Relaxed crystal structures

Mg2TaN3 (C2/m), relaxed in r2SCAN:
{"group": "C2/m", "cell": {"a": 5.35, "b": 9.251, "c": 5.351, "beta": 109.64}, "sites": [["Ta", "4g", 0, 0.168, 0], ["Mg", "2b", 0, 0.5, 0], ["Mg", "2c", 0, 0, 0.5], ["Mg", "4h", 0, 0.6628, 0.5], ["N", "4i", 0.2308, 0, 0.2377], ["N", "8j", 0.2521, 0.3257, 0.2328]]}

Mg2TaN3 (Fddd), relaxed in r2SCAN:
{"group": "Fddd", "origin": 2, "cell": {"a": 6.16, "b": 8.753, "c": 18.486}, "sites": [["Ta", "16g", 0.125, 0.125, 0.7092], ["Mg", "16g", 0.125, 0.125, 0.0439], ["Mg", "16g", 0.125, 0.125, 0.8775], ["N", "16e", 0.8593, 0.125, 0.125], ["N", "32h", 0.6316, 0.3651, 0.0379]]}

Mg2SbN3 (C2/c), relaxed in r2SCAN:
{"group": "C2/c", "cell": {"a": 5.437, "b": 9.299, "c": 5.372, "beta": 110.15}, "sites": [["Sb", "4e", 0, 0.0857, 0.25], ["Mg", "4e", 0, 0.4148, 0.25], ["Mg", "4e", 0, 0.7471, 0.25], ["N", "4d", 0.25, 0.25, 0.5], ["N", "8f", 0.268, 0.5768, 0.4908]]}

Mg2TaN3 (C2/c), relaxed in r2SCAN:
{"group": "C2/c", "cell": {"a": 5.386, "b": 9.185, "c": 5.338, "beta": 110.5}, "sites": [["Ta", "4e", 0, 0.0855, 0.25], ["Mg", "4e", 0, 0.4168, 0.25], ["Mg", "4e", 0, 0.746, 0.25], ["N", "4d", 0.25, 0.25, 0.5], ["N", "8f", 0.2698, 0.5759, 0.4946]]}

Mg4TaNbN6 (C2), relaxed in r2SCAN:
{"group": "C2", "cell": {"a": 5.353, "b": 9.256, "c": 5.349, "beta": 109.65}, "sites": [["Ta", "2a", 0, 0.168, 0], ["Nb", "2a", 0, 0.8318, 0], ["Mg", "2a", 0, 0.5003, 0], ["Mg", "2b", 0, 0.0003, 0.5], ["Mg", "2b", 0, 0.6644, 0.5], ["Mg", "2b", 0, 0.3384, 0.5], ["N", "4c", 0.2315, 0.0018, 0.2383], ["N", "4c", 0.2512, 0.3268, 0.2333], ["N", "4c", 0.2525, 0.6749, 0.2329]]}

Mg8Ta3NbN12 (P1), relaxed in r2SCAN:
{"group": "P1", "cell": {"a": 5.364, "b": 9.263, "c": 5.359, "alpha": 89.99, "beta": 109.63, "gamma": 89.99}, "sites": [["Ta", "1a", 0.02, 0.168, 0.012], ["Ta", "1a", 0.5176, 0.3321, 0.0061], ["Ta", "1a", 0.4662, 0.6687, 0.9897], ["Nb", "1a", 0.9614, 0.8309, 0.9808], ["Mg", "1a", -0.0066, 0.4996, -0.002], ["Mg", "1a", 0.4921, 0.0004, -0.002], ["Mg", "1a", -0.0052, 0.0004, 0.4976], ["Mg", "1a", 0.4937, 0.4994, 0.4976], ["Mg", "1a", -0.0109, 0.6627, 0.4889], ["Mg", "1a", -0.0013, 0.3373, 0.5055], ["Mg", "1a", 0.5002, 0.1639, 0.5049], ["Mg", "1a", 0.4842, 0.8379, 0.4886], ["N", "1a", 0.2276, 0.0038, 0.2379], ["N", "1a", 0.7617, -0.0013, 0.7591], ["N", "1a", 0.7255, 0.4985, 0.2352], ["N", "1a", 0.2616, 0.502, 0.7596], ["N", "1a", 0.2464, 0.3264, 0.2339], ["N", "1a", 0.2462, 0.6729, 0.2294], ["N", "1a", 0.7416, 0.327, 0.7665], ["N", "1a", 0.7412, 0.6742, 0.7602], ["N", "1a", 0.7441, 0.8262, 0.2277], ["N", "1a", 0.7467, 0.1745, 0.2333], ["N", "1a", 0.2421, 0.8256, 0.7604], ["N", "1a", 0.2422, 0.1742, 0.7677]]}

Mg2TaN3 (P21/c), relaxed in r2SCAN:
{"group": "P2_1/c", "cell": {"a": 5.356, "b": 9.256, "c": 5.357, "beta": 109.63}, "sites": [["Ta", "4e", 0.0088, 0.1682, 0.0205], ["Mg", "2c", 0, 0.5, 0], ["Mg", "2b", 0.5, 0, 0], ["Mg", "4e", 0.494, 0.6628, 0.9952], ["N", "4e", 0.238, 0.0015, 0.2315], ["N", "4e", 0.2354, 0.3257, 0.2524], ["N", "4e", 0.231, 0.6738, 0.2518]]}

Mg2TaN3 (P21/c), relaxed in PBEsol:
{"group": "P2_1/c", "cell": {"a": 5.342, "b": 9.236, "c": 5.34, "beta": 109.61}, "sites": [["Ta", "4e", 0.0036, 0.168, 0.0085], ["Mg", "2c", 0, 0.5, 0], ["Mg", "2b", 0.5, 0, 0], ["Mg", "4e", 0.4976, 0.6629, 0.9981], ["N", "4e", 0.2375, 0.0005, 0.2311], ["N", "4e", 0.2338, 0.3259, 0.252], ["N", "4e", 0.2323, 0.674, 0.2519]]}

Mg2ZnN2 (Ibca), relaxed in r2SCAN:
{"group": "Ibca", "cell": {"a": 9.847, "b": 9.885, "c": 9.769}, "sites": [["Zn", "16f", 0.0941, 0.1433, 0.6309], ["Mg", "16f", 0.1388, 0.6286, 0.1002], ["Mg", "16f", 0.6349, 0.0991, 0.1381], ["N", "8a", 0, 0, 0], ["N", "8c", 0.2796, 0, 0.25], ["N", "8d", 0.25, 0.2768, 0], ["N", "8e", 0, 0.25, 0.2791]]}

Mg2TaN3 (Cmcm), relaxed in r2SCAN:
{"group": "Cmcm", "cell": {"a": 10.6, "b": 6.43, "c": 4.307}, "sites": [["Mg", "8g", 0.1721, 0.1577, 0.25], ["Ta", "4c", 0, 0.6746, 0.25], ["N", "4c", 0, 0.3554, 0.25], ["N", "8g", 0.1555, 0.8288, 0.25]]}

Mg2TaN3 (C2/c), relaxed in r2SCAN:
{"group": "C2/c", "cell": {"a": 10.933, "b": 6.159, "c": 5.681, "beta": 129.82}, "sites": [["Ta", "4e", 0, 0.0891, 0.25], ["Mg", "8f", 0.3358, 0.08, 0.2475], ["N", "4e", 0, 0.4006, 0.25], ["N", "8f", 0.156, 0.931, 0.2371]]}
